Relaxed structures: Cmcm Fe3Al2Si4(010) on Immm Ti3B4(001)

3 cells of Fe3Al2Si4(010) on 11 of Ti3B4(001), with [10-1] along [130]; the film is strained by +4.1% and −3.6% in the plane and −0.4% along its normal. The learned potential PET-MAD placed the film on the substrate, for up to three pairs of terminations. DFT then relaxed up to 6 Å on each side of the interface, with the rest of the substrate held and the rest of the film rigid, and the same atoms of each slab alone.

The interface (24 Al, 88 B, 36 Fe, 48 Si and 66 Ti atoms), relaxed in r2SCAN+rVV10:
262
Lattice="3.0333 9.7621 0 -9.1 6.5081 0 0 0 38.4" pbc="T T F"
Ti -0.002 1.63 7.106
Ti -6.069 4.884 7.106
Ti -3.035 4.884 7.106
Ti -0.002 4.884 7.106
Ti -6.069 8.138 7.106
Ti -3.035 8.138 7.106
Ti -0.002 8.138 7.106
Ti -6.069 11.392 7.106
Ti -3.035 11.392 7.106
Ti -0.002 11.392 7.106
Ti -6.069 14.646 7.106
B -4.552 3.255 7.763
B -1.519 3.255 7.763
B -7.585 6.509 7.763
B -4.552 6.509 7.763
B -1.519 6.509 7.763
B 1.514 6.509 7.763
B -7.585 9.763 7.763
B -4.552 9.763 7.763
B -1.519 9.763 7.763
B 1.515 9.763 7.763
B -4.552 13.017 7.763
B -3.036 3.254 8.695
B -0.002 3.255 8.695
B -6.069 6.508 8.695
B -3.036 6.508 8.695
B -0.002 6.508 8.695
B -6.069 9.763 8.695
B -3.036 9.763 8.695
B -0.002 9.763 8.695
B 3.031 9.763 8.695
B -6.069 13.017 8.695
B -3.036 13.017 8.695
Ti -1.518 1.627 9.566
Ti -4.552 4.882 9.566
Ti -1.518 4.882 9.566
Ti 1.515 4.882 9.566
Ti -7.585 8.136 9.566
Ti -4.552 8.136 9.566
Ti -1.518 8.136 9.566
Ti 1.515 8.136 9.566
Ti -4.552 11.39 9.566
Ti -1.518 11.39 9.566
Ti -4.552 14.644 9.566
B -0.001 0 10.464
B -3.035 3.255 10.464
B -0.001 3.255 10.464
B -6.068 6.509 10.464
B -3.035 6.509 10.464
B -0.001 6.509 10.464
B -6.068 9.763 10.464
B -3.035 9.763 10.464
B -0.001 9.763 10.464
B -6.068 13.017 10.464
B -3.035 13.017 10.464
B -4.551 3.255 11.378
B -1.518 3.255 11.378
B -7.585 6.509 11.378
B -4.551 6.509 11.378
B -1.518 6.509 11.378
B 1.515 6.509 11.378
B -7.585 9.763 11.378
B -4.551 9.763 11.378
B -1.518 9.763 11.378
B 1.515 9.763 11.378
B -4.551 13.017 11.378
Ti 0 1.627 12.095
Ti -6.067 4.881 12.095
Ti -3.033 4.881 12.095
Ti 0 4.881 12.095
Ti -6.067 8.135 12.095
Ti -3.033 8.135 12.095
Ti 0 8.135 12.095
Ti -6.067 11.389 12.095
Ti -3.033 11.389 12.095
Ti 0 11.389 12.095
Ti -6.067 14.643 12.095
Ti -4.55 3.254 13.869
Ti -1.517 3.254 13.869
Ti -7.583 6.508 13.869
Ti -4.55 6.508 13.869
Ti -1.517 6.508 13.869
Ti 1.517 6.508 13.869
Ti -7.583 9.762 13.869
Ti -4.55 9.762 13.869
Ti -1.517 9.762 13.869
Ti 1.517 9.762 13.869
Ti -4.55 13.016 13.869
B -0.005 1.621 14.595
B -6.062 4.876 14.608
B -3.034 4.867 14.603
B -0.001 4.881 14.586
B -6.065 8.125 14.577
B -3.033 8.135 14.59
B 0.001 8.143 14.598
B -6.062 11.404 14.578
B -3.027 11.399 14.61
B -0.001 11.391 14.613
B -6.069 14.649 14.604
B -1.53 1.625 15.532
B -4.538 4.866 15.536
B -1.524 4.865 15.512
B -7.579 8.12 15.492
B -4.553 8.122 15.498
B -1.515 8.141 15.509
B 1.507 8.141 15.532
B -7.573 11.403 15.489
B -4.552 11.412 15.508
B -1.505 11.398 15.543
B -4.551 14.647 15.525
Ti 0.007 3.246 16.38
Ti -6.053 6.491 16.417
Ti -3.027 6.485 16.399
Ti -0.01 6.514 16.388
Ti -6.064 9.768 16.37
Ti -3.037 9.761 16.396
Ti -0.01 9.764 16.448
Ti 3.023 9.761 16.409
Ti -3.024 13.033 16.427
Ti -6.073 13.052 16.412
Ti -3.022 3.244 16.457
B 1.525 4.928 17.234
B -7.58 8.117 17.239
B -1.518 1.625 17.321
B -1.504 4.829 17.275
B -4.533 4.856 17.331
B -4.553 8.095 17.255
B -1.53 8.137 17.278
B 1.492 8.135 17.327
B -4.557 11.449 17.267
B -1.503 11.398 17.33
B -4.547 14.67 17.303
B 0.018 1.625 18.106
B 0.019 4.873 18.075
B -6.071 8.1 18.138
B -3.053 8.135 18.109
B -3.033 11.404 18.111
B -2.998 4.837 18.221
B -6.049 4.875 18.176
B -0.042 8.117 18.21
B -6.073 11.46 18.164
B -6.089 14.668 18.186
B 0.002 11.389 18.257
Ti -7.522 9.805 18.749
Ti -1.531 6.464 18.805
Ti -4.628 9.776 18.787
Ti -7.636 6.552 18.932
Ti -4.449 6.469 18.971
Ti 1.46 6.484 18.963
Ti -1.597 9.735 19.014
Ti 1.522 9.764 18.992
Ti -4.563 13.12 18.995
Ti -1.309 3.198 19.101
Ti -1.525 13.017 19.116
Si -3.279 11.406 20.13
Al -5.979 7.937 20.349
Si -6.039 14.911 20.441
Si 0.092 11.229 20.468
Al -2.546 4.983 20.604
Al -6.156 11.42 20.577
Al -0.318 7.533 20.671
Al -3.56 9.032 20.911
Al 0.769 2.889 21.009
Fe -0.019 5.171 21.555
Fe -6.783 5.58 21.619
Fe -0.622 1.144 21.828
Fe -3.608 3.27 21.825
Fe -2.622 7.116 21.759
Fe 1.004 9.049 21.808
Fe -5.204 13.332 21.848
Fe -1.996 11.102 21.865
Si -4.443 5.558 21.963
Fe -5.91 9.494 21.977
Si -1.355 3.325 22.149
Si 1.619 6.764 22.095
Si -1.372 9.003 22.236
Si -7.383 7.618 22.3
Si -4.401 11.187 22.338
Si -2.87 13.254 22.387
Si 0.2 11.044 22.929
Si -5.902 15.344 22.882
Si -4.346 8.238 23.108
Si -7.478 10.585 23.109
Si -1.306 6.118 23.177
Si -2.99 4.19 23.796
Si -5.976 6.293 23.791
Si 0.318 8.137 23.832
Si 0.066 2.012 23.875
Si -2.753 10.265 23.913
Si -5.829 12.468 23.874
Fe -0.605 4.145 24.214
Fe 0.94 5.977 24.206
Fe -3.665 6.311 24.169
Fe -2.032 8.126 24.246
Fe -1.389 12.141 24.219
Fe -4.317 14.252 24.196
Fe -6.67 8.465 24.265
Fe 1.709 9.944 24.254
Fe -5.095 10.309 24.302
Al -2.041 2.369 25.305
Al -5.053 4.51 25.283
Al -8.049 6.669 25.302
Al 2.392 7.795 25.32
Al -0.643 9.957 25.319
Al -3.693 12.127 25.309
Si -1.344 6.151 25.521
Si -4.356 8.313 25.503
Si -7.378 10.475 25.504
Si 1.706 9.947 26.572
Si -1.327 12.116 26.572
Si -4.361 14.286 26.572
Al -0.677 3.983 26.748
Al 1.045 6.14 26.746
Al -3.711 6.153 26.748
Al -6.744 8.322 26.748
Al -1.988 8.309 26.746
Al -5.022 10.479 26.746
Fe -2.058 2.189 27.835
Fe -5.091 4.359 27.835
Fe -1.331 6.144 27.8
Fe -8.125 6.528 27.835
Fe 2.422 7.932 27.839
Fe -4.364 8.313 27.8
Fe -0.612 10.102 27.839
Fe -7.398 10.482 27.8
Fe -3.645 12.271 27.839
Si 0.256 2.169 28.205
Si -2.778 4.339 28.205
Si -5.811 6.508 28.205
Si 0.108 7.953 28.205
Si -2.926 10.122 28.205
Si -5.959 12.291 28.205
Si 1.699 9.941 28.908
Si -1.334 12.11 28.908
Si -4.367 14.279 28.908
Si 0.188 5.06 29.087
Si -2.846 7.229 29.087
Si -5.879 9.399 29.087
Si -1.412 3.082 29.928
Si -4.445 5.252 29.928
Si 1.774 7.039 29.929
Si -7.478 7.421 29.928
Si -1.26 9.209 29.929
Si -4.293 11.378 29.929
Fe 0.892 3.074 30.223
Fe -2.141 5.243 30.223
Fe -0.53 7.049 30.223
Fe -5.174 7.413 30.223
Fe -3.564 9.218 30.223
Fe 0.184 11.027 30.241
Fe -6.597 11.388 30.223
Fe -2.85 13.196 30.241
Fe -5.883 15.365 30.241
Al -0.488 1.218 31.258
Al -3.521 3.387 31.258
Al -6.554 5.556 31.258
Al 0.849 8.906 31.258
Al -2.184 11.075 31.258
Al -5.217 13.245 31.258
Si 0.19 5.064 31.409
Si -2.844 7.233 31.409
Si -5.877 9.402 31.409

The strained slab of Cmcm Fe3Al2Si4(010) alone (24 Al, 36 Fe and 48 Si atoms), relaxed in r2SCAN+rVV10:
108
Lattice="3.0333 9.7621 0 -9.1 6.5081 0 0 0 24" pbc="T T F"
Si 0.426 10.67 6.585
Si -3.245 12.341 6.581
Si -6.355 14.504 6.59
Al -5.289 6.634 6.714
Al -0.602 6.57 6.725
Al -3.631 8.73 6.744
Al -8.326 8.81 6.736
Al -2.258 4.468 6.761
Al -6.657 10.907 6.771
Fe -0.561 0.439 7.734
Fe 0.092 4.437 7.736
Fe -2.946 6.599 7.746
Fe 0.72 8.452 7.724
Fe -5.956 8.79 7.74
Fe -3.657 2.633 7.795
Fe -6.66 4.793 7.762
Fe -2.194 10.572 7.78
Fe -5.277 12.761 7.752
Si -1.325 2.606 8.081
Si -4.367 4.799 8.07
Si 1.497 6.278 8.07
Si -7.36 6.966 8.055
Si -1.551 8.396 8.075
Si -4.524 10.6 8.075
Si 0.058 10.374 8.912
Si -2.887 12.607 8.903
Si -5.901 14.778 8.897
Si -1.423 5.524 9.087
Si -4.456 7.686 9.083
Si -7.483 9.862 9.085
Si 0.028 1.341 9.769
Si -3.013 3.529 9.795
Si -6.053 5.68 9.78
Si 0.171 7.539 9.771
Si -2.85 9.691 9.792
Si -5.892 11.86 9.779
Fe -0.676 3.502 10.16
Fe 0.872 5.374 10.155
Fe -3.718 5.682 10.177
Fe -2.16 7.528 10.181
Fe -6.74 7.85 10.164
Fe 1.621 9.316 10.197
Fe -5.181 9.707 10.164
Fe -1.419 11.491 10.223
Fe -4.448 13.646 10.217
Al -2.072 1.712 11.253
Al -5.114 3.89 11.277
Al -8.143 6.054 11.27
Al -0.753 9.327 11.28
Al -3.789 11.496 11.264
Al -6.825 13.67 11.252
Si -1.417 5.523 11.457
Si -4.45 7.69 11.456
Si -7.484 9.857 11.455
Si 1.622 9.322 12.526
Si -1.411 11.491 12.526
Si -4.444 13.661 12.526
Al -0.762 3.358 12.702
Al -3.795 5.527 12.702
Al 0.961 5.515 12.7
Al -6.828 7.697 12.702
Al -2.072 7.684 12.7
Al -5.106 9.854 12.7
Fe -2.142 1.564 13.789
Fe -5.175 3.733 13.789
Fe -1.415 5.518 13.754
Fe -8.209 5.903 13.789
Fe -4.448 7.688 13.754
Fe -0.696 9.477 13.793
Fe -7.482 9.857 13.754
Fe -3.729 11.646 13.793
Fe -6.762 13.815 13.793
Si 0.172 1.544 14.159
Si -2.862 3.713 14.159
Si -5.895 5.883 14.159
Si 0.024 7.327 14.159
Si -3.01 9.497 14.159
Si -6.043 11.666 14.159
Si 1.615 9.316 14.862
Si -1.418 11.485 14.862
Si -4.451 13.654 14.862
Si 0.104 4.435 15.04
Si -2.93 6.604 15.04
Si -5.963 8.774 15.04
Si -1.496 2.457 15.882
Si -4.529 4.626 15.882
Si 1.69 6.414 15.883
Si -7.562 6.796 15.882
Si -1.344 8.584 15.883
Si -4.377 10.753 15.883
Fe -2.225 4.618 16.177
Fe -0.614 6.424 16.177
Fe -5.258 6.787 16.177
Fe -3.648 8.593 16.177
Fe -8.291 8.957 16.177
Fe 0.1 10.401 16.195
Fe -6.681 10.763 16.177
Fe -2.934 12.571 16.195
Fe -5.967 14.74 16.195
Al -0.572 0.592 17.212
Al -3.605 2.762 17.212
Al -6.638 4.931 17.212
Al 0.765 8.281 17.212
Al -2.268 10.45 17.212
Al -5.301 12.62 17.212
Si 0.106 4.438 17.363
Si -2.928 6.608 17.363
Si -5.961 8.777 17.363

The interface (24 Al, 88 B, 36 Fe, 48 Si and 66 Ti atoms), relaxed in r2SCAN+rVV10:
262
Lattice="3.0333 9.7621 0 -9.1 6.5081 0 0 0 38.4" pbc="T T F"
Ti -0.002 1.63 6.984
Ti -6.069 4.884 6.984
Ti -3.035 4.884 6.984
Ti -0.002 4.884 6.984
Ti -6.069 8.138 6.984
Ti -3.035 8.138 6.984
Ti -0.002 8.138 6.984
Ti -6.069 11.392 6.984
Ti -3.035 11.392 6.984
Ti -0.002 11.392 6.984
Ti -6.069 14.646 6.984
B -4.552 3.255 7.641
B -1.519 3.255 7.641
B -7.585 6.509 7.641
B -4.552 6.509 7.641
B -1.519 6.509 7.641
B 1.514 6.509 7.641
B -7.585 9.763 7.641
B -4.552 9.763 7.641
B -1.519 9.763 7.641
B 1.515 9.763 7.641
B -4.552 13.017 7.641
B -3.036 3.254 8.573
B -0.002 3.255 8.573
B -6.069 6.508 8.573
B -3.036 6.508 8.573
B -0.002 6.508 8.573
B -6.069 9.763 8.573
B -3.036 9.763 8.573
B -0.002 9.763 8.573
B 3.031 9.763 8.573
B -6.069 13.017 8.573
B -3.036 13.017 8.573
Ti -1.518 1.627 9.443
Ti -4.552 4.882 9.443
Ti -1.518 4.882 9.443
Ti 1.515 4.882 9.443
Ti -7.585 8.136 9.443
Ti -4.552 8.136 9.443
Ti -1.518 8.136 9.443
Ti 1.515 8.136 9.443
Ti -4.552 11.39 9.443
Ti -1.518 11.39 9.443
Ti -4.552 14.644 9.443
B -0.001 0 10.341
B -3.035 3.255 10.341
B -0.001 3.255 10.341
B -6.068 6.509 10.341
B -3.035 6.509 10.341
B -0.001 6.509 10.341
B -6.068 9.763 10.341
B -3.035 9.763 10.341
B -0.001 9.763 10.341
B -6.068 13.017 10.341
B -3.035 13.017 10.341
B -4.551 3.255 11.256
B -1.518 3.255 11.256
B -7.585 6.509 11.256
B -4.551 6.509 11.256
B -1.518 6.509 11.256
B 1.515 6.509 11.256
B -7.585 9.763 11.256
B -4.551 9.763 11.256
B -1.518 9.763 11.256
B 1.515 9.763 11.256
B -4.551 13.017 11.256
Ti 0 1.627 11.972
Ti -6.067 4.881 11.972
Ti -3.033 4.881 11.972
Ti 0 4.881 11.972
Ti -6.067 8.135 11.972
Ti -3.033 8.135 11.972
Ti 0 8.135 11.972
Ti -6.067 11.389 11.972
Ti -3.033 11.389 11.972
Ti 0 11.389 11.972
Ti -6.067 14.643 11.972
Ti -4.55 3.254 13.747
Ti -1.517 3.254 13.747
Ti -7.583 6.508 13.747
Ti -4.55 6.508 13.747
Ti -1.517 6.508 13.747
Ti 1.517 6.508 13.747
Ti -7.583 9.762 13.747
Ti -4.55 9.762 13.747
Ti -1.517 9.762 13.747
Ti 1.517 9.762 13.747
Ti -4.55 13.016 13.747
B -0.005 1.617 14.469
B -6.071 4.876 14.473
B -3.035 4.881 14.463
B 0 4.887 14.46
B -6.065 8.131 14.46
B -3.025 8.142 14.474
B 0.001 8.14 14.491
B -6.06 11.397 14.466
B -3.031 11.392 14.479
B -0.001 11.383 14.485
B -6.07 14.641 14.484
B -1.516 1.612 15.397
B -4.551 4.88 15.379
B -1.518 4.883 15.379
B 1.519 4.893 15.367
B -7.588 8.12 15.376
B -4.538 8.144 15.379
B 1.516 8.136 15.412
B -1.515 8.15 15.412
B -4.54 11.401 15.397
B -1.521 11.384 15.406
B -4.556 14.634 15.398
Ti -3.039 3.243 16.276
Ti 0.001 3.238 16.271
Ti -6.069 6.494 16.257
Ti -3.024 6.521 16.278
Ti 0.002 6.525 16.288
Ti -6.059 9.769 16.251
Ti -3.026 9.783 16.316
Ti 0.001 9.761 16.315
Ti -6.066 13.026 16.298
Ti -3.038 13.011 16.298
Ti -6.072 16.245 16.308
B -4.562 4.874 17.133
B -1.516 4.883 17.135
B -7.593 8.077 17.134
B -4.531 8.178 17.13
B -7.574 11.412 17.11
B -1.519 1.601 17.17
B 1.515 8.121 17.212
B -1.512 8.162 17.206
B -4.543 11.411 17.18
B -1.522 11.398 17.192
B -4.558 14.623 17.179
B -6.07 4.869 18.008
B -3.038 4.909 17.974
B 0.007 4.851 17.969
B -6.051 8.125 17.96
B -6.066 11.418 17.99
B -0.01 11.399 18.03
B -0.006 1.592 18.052
B -0.002 8.133 18.074
B -3.019 8.168 18.089
B -3.034 11.391 18.095
B -6.073 14.623 18.077
Ti -7.503 9.745 18.614
Ti -4.581 6.561 18.68
Ti -1.605 3.245 18.766
Ti -1.478 6.484 18.824
Ti -4.607 9.789 18.786
Ti -4.582 3.288 18.856
Ti -7.561 6.418 18.869
Ti 1.507 6.471 18.877
Ti 1.536 9.745 18.893
Ti -1.456 9.825 18.922
Ti -4.545 13.032 18.925
Si 0.215 4.489 20.041
Si -3.212 5.076 20.02
Si -6.2 8.157 20.087
Si -3.103 11.456 20.328
Al 0.252 1.828 20.43
Si -5.911 14.444 20.576
Al -3.15 8.393 20.793
Si 0.197 9.896 21.004
Al -6.332 10.585 20.994
Al -5.118 6.178 21.162
Al -0.137 6.455 21.23
Al -1.734 4.01 21.405
Fe -2.591 6.272 22.023
Fe -1.873 10.258 22.009
Fe -4.832 12.358 22.038
Fe 2.766 9.909 22.075
Fe -3.438 14.303 22.143
Fe -3.177 2.277 22.223
Fe 1.268 8.071 22.167
Fe -5.417 8.416 22.166
Fe 0.485 4.145 22.306
Si -7.109 6.78 22.44
Si -4.024 4.417 22.526
Si -1.169 8.157 22.494
Si -4.144 10.221 22.461
Si -7.127 12.401 22.528
Si -0.84 2.238 22.654
Si -2.528 12.263 22.917
Si -5.571 14.409 23.139
Si 0.538 10.096 23.328
Si -7.02 9.496 23.399
Si -1.034 5.264 23.497
Si -4.002 7.347 23.484
Si -5.693 5.386 24.122
Si -2.473 9.396 24.147
Si -2.592 3.209 24.22
Si 0.592 7.187 24.193
Si -8.643 7.519 24.245
Si -5.458 11.514 24.156
Fe -3.323 5.352 24.539
Fe -1.772 7.225 24.534
Fe -6.339 7.522 24.544
Fe -1.082 11.175 24.538
Fe -4.022 13.294 24.52
Fe -0.252 3.171 24.632
Fe 1.316 5.033 24.596
Fe 2.059 8.991 24.577
Fe -4.771 9.373 24.554
Al -4.734 3.573 25.613
Al -7.726 5.691 25.64
Al -0.374 9.01 25.631
Al -3.389 11.168 25.638
Al -6.404 13.318 25.637
Al -1.67 1.384 25.67
Si -1.014 5.187 25.843
Si -4.048 7.356 25.843
Si -7.081 9.526 25.843
Si 2.024 8.99 26.888
Si -1.009 11.159 26.888
Si -4.043 13.328 26.888
Al -0.34 3.046 27.101
Al -3.373 5.215 27.101
Al 1.341 5.162 27.099
Al -1.692 7.331 27.099
Al -6.407 7.384 27.101
Al -4.726 9.501 27.099
Fe -1.016 5.188 28.132
Fe -4.05 7.357 28.132
Fe -0.298 9.144 28.148
Fe -7.083 9.526 28.132
Fe 1.294 10.994 28.143
Fe -3.332 11.313 28.148
Fe -1.74 13.163 28.143
Fe -6.365 13.482 28.148
Fe -4.773 15.333 28.143
Si -2.448 3.382 28.514
Si -5.481 5.551 28.514
Si 0.411 6.993 28.517
Si -8.514 7.72 28.514
Si -2.623 9.163 28.517
Si -5.656 11.332 28.517
Si 2.015 8.982 29.212
Si -1.018 11.152 29.212
Si -4.052 13.321 29.212
Si 0.5 4.102 29.747
Si -2.533 6.271 29.747
Si -5.566 8.441 29.747
Si -1.069 2.11 30.232
Si -4.103 4.28 30.232
Si -7.136 6.449 30.232
Si -0.971 8.262 30.232
Si -4.004 10.431 30.232
Si -7.037 12.601 30.232
Fe -1.804 4.221 30.503
Fe -0.231 6.154 30.505
Fe -4.837 6.39 30.503
Fe -3.265 8.324 30.505
Fe -7.871 8.56 30.503
Fe 0.498 10.067 30.53
Fe -6.298 10.493 30.505
Fe -2.535 12.237 30.53
Fe -5.568 14.406 30.53
Al -0.163 0.238 31.54
Al -3.196 2.407 31.54
Al -6.229 4.576 31.54
Al 1.152 7.967 31.543
Al -1.881 10.136 31.543
Al -4.915 12.306 31.543

The strained slab of Cmcm Fe3Al2Si4(010) alone (24 Al, 36 Fe and 48 Si atoms), relaxed in r2SCAN+rVV10:
108
Lattice="3.0333 9.7621 0 -9.1 6.5081 0 0 0 25.6" pbc="T T F"
Si 0.507 4.111 6.879
Si -2.525 6.28 6.879
Si -5.559 8.449 6.879
Al -1.903 4.055 7.994
Al -4.936 6.224 7.994
Al -0.154 6.297 8.038
Al -7.969 8.394 7.995
Al -3.187 8.466 8.038
Al -6.22 10.635 8.037
Si 0.176 9.861 8.069
Si -2.857 12.031 8.069
Si -5.889 14.201 8.068
Fe 1.201 8.093 9.242
Fe 2.841 9.882 9.249
Fe -1.833 10.263 9.241
Fe -0.193 12.052 9.248
Fe -4.866 12.432 9.241
Fe -3.226 14.221 9.248
Fe 0.505 4.112 9.271
Fe -2.529 6.281 9.271
Fe -5.562 8.45 9.271
Si -0.916 2.293 9.542
Si -3.95 4.462 9.542
Si -6.983 6.632 9.542
Si -1.114 8.087 9.569
Si -4.147 10.257 9.569
Si -7.181 12.426 9.569
Si 0.561 10.112 10.385
Si -2.473 12.281 10.385
Si -5.506 14.451 10.385
Si -1.016 5.188 10.537
Si -4.05 7.357 10.537
Si -7.083 9.526 10.537
Si -2.603 3.186 11.255
Si -5.637 5.355 11.255
Si 0.581 7.188 11.264
Si -8.67 7.525 11.255
Si -2.453 9.357 11.264
Si -5.486 11.527 11.264
Fe -0.272 3.172 11.643
Fe 1.285 5.035 11.648
Fe -3.305 5.342 11.643
Fe -1.748 7.205 11.648
Fe -6.339 7.511 11.643
Fe -4.782 9.374 11.648
Fe 2.025 8.979 11.68
Fe -1.008 11.148 11.68
Fe -4.042 13.318 11.68
Al -1.657 1.392 12.741
Al -4.69 3.561 12.741
Al -7.723 5.731 12.741
Al -0.355 8.989 12.736
Al -3.388 11.159 12.736
Al -6.422 13.328 12.736
Si -1.005 5.187 12.934
Si -4.039 7.356 12.934
Si -7.072 9.526 12.934
Si 2.033 8.99 13.979
Si -1 11.159 13.979
Si -4.034 13.329 13.979
Al -0.331 3.046 14.192
Al -3.364 5.215 14.192
Al 1.35 5.162 14.191
Al -1.683 7.331 14.191
Al -6.398 7.385 14.192
Al -4.716 9.501 14.191
Fe -1.008 5.188 15.223
Fe -4.041 7.357 15.223
Fe -0.29 9.144 15.239
Fe -7.074 9.527 15.223
Fe 1.302 10.994 15.234
Fe -3.323 11.313 15.239
Fe -1.731 13.164 15.234
Fe -6.356 13.483 15.239
Fe -4.764 15.333 15.234
Si -2.439 3.382 15.606
Si -5.472 5.551 15.606
Si 0.42 6.993 15.609
Si -8.505 7.721 15.606
Si -2.614 9.163 15.609
Si -5.647 11.332 15.609
Si 2.024 8.983 16.303
Si -1.009 11.152 16.303
Si -4.043 13.321 16.303
Si 0.509 4.102 16.839
Si -2.524 6.272 16.839
Si -5.558 8.441 16.839
Si -1.06 2.111 17.323
Si -4.094 4.28 17.323
Si -7.127 6.449 17.323
Si -0.962 8.262 17.323
Si -3.995 10.432 17.323
Si -7.028 12.601 17.323
Fe -1.795 4.221 17.595
Fe -0.222 6.155 17.597
Fe -4.828 6.391 17.595
Fe -3.256 8.324 17.597
Fe -7.862 8.56 17.595
Fe 0.507 10.068 17.621
Fe -6.289 10.493 17.597
Fe -2.526 12.237 17.621
Fe -5.559 14.406 17.621
Al -0.154 0.238 18.631
Al -3.187 2.407 18.631
Al -6.221 4.577 18.631
Al 1.161 7.968 18.635
Al -1.872 10.137 18.635
Al -4.906 12.306 18.635
